Relaxed point defects in Sb16Se21S3 (P-1)

Each is one defect in a periodic cell, named by the atoms that it adds and removes. Nearby atoms may have rearranged, and its site needn't be the most stable one. Unless it was free, the lattice is the bulk crystal's, which may come from another functional.

One interstitial Fe atom (FeS6Sb32Se42, charge +3, atomic moments summing to 4.4 μB), relaxed in r2SCAN+rVV10:
81
Lattice="14.0461 -0.0598 -0.0015 -5.0119 13.1232 -0.0068 4.5357 6.5214 11.9805" pbc="T T T"
Sb 3.091 11.123 0.343
Sb 10.351 1.303 0.424
S 2.841 1.618 0.425
Sb 12.532 4.51 0.402
Sb 0.816 7.848 0.368
Se 9.731 11.347 0.578
Se 5.11 4.859 0.708
Se 7.39 8.144 0.739
Sb 0.584 0.851 1.135
Se 0.85 10.275 1.527
Se 3.076 13.553 1.543
Se 10.262 3.693 1.578
Se -1.483 6.994 1.559
Sb 2.443 4.375 1.765
Sb 4.729 7.571 1.808
Sb 6.939 10.799 1.777
Se 4.366 10.275 2.534
Se 13.809 3.662 2.628
Se 2.054 6.939 2.557
Se 6.626 13.558 2.622
Se 5.689 2.016 3.434
Se 7.976 5.378 3.46
Se -1.476 11.924 3.529
Fe 8.763 14.462 3.513
S 10.331 8.638 3.569
Sb 8.311 2.76 4.208
Sb 1.157 12.465 4.231
Sb 10.657 6.019 4.299
Sb 12.864 9.174 4.275
Se 9.043 12.126 4.395
Se -3.027 15.16 4.378
Se 4.423 5.299 4.51
Se 6.752 8.653 4.467
Se 1.557 9.755 5.31
Se 3.894 13.104 5.338
Se 10.972 3.332 5.39
S 13.133 6.566 5.444
Sb 6.69 6.245 5.62
Sb 9.075 9.289 5.618
Sb 11.243 12.801 5.652
Sb -0.335 16.047 5.656
Sb 2.348 6.795 6.332
Sb 4.563 10.193 6.321
Sb 14.139 3.545 6.467
S 0.417 13.036 6.527
Sb 6.838 13.416 6.465
Se 9.598 6.722 6.605
Se 2.283 16.429 6.573
Se 12.041 9.85 6.657
Se 4.531 7.744 7.497
Se 16.383 4.383 7.608
Se 6.814 11.01 7.553
Se 9.137 14.282 7.616
Sb 12.454 7.2 7.723
Sb 0.757 10.409 7.694
Sb 2.828 13.573 7.65
Sb 5.324 16.867 7.866
S 3.259 11.046 8.343
Se 15.056 7.686 8.473
Se 5.557 14.301 8.595
Se 7.814 17.571 8.585
Se 6.923 6.021 9.425
Se 9.241 9.331 9.497
Se 11.42 12.626 9.538
Se -0.343 15.818 9.499
Sb 6.633 8.724 10.068
Sb -0.729 18.441 10.123
Sb 8.813 11.988 10.288
Sb 11.053 15.283 10.333
Se 10.507 6.026 10.422
Se 15.023 12.506 10.449
Se 3.222 15.87 10.434
Se 12.754 9.285 10.475
Se 3.84 8.177 11.102
Se 6.063 11.411 11.365
Se 8.36 14.705 11.419
S 10.766 17.937 11.485
Sb 3.261 18.272 11.584
Sb 10.573 8.379 11.665
Sb 12.739 11.698 11.66
Sb 15.097 14.872 11.653
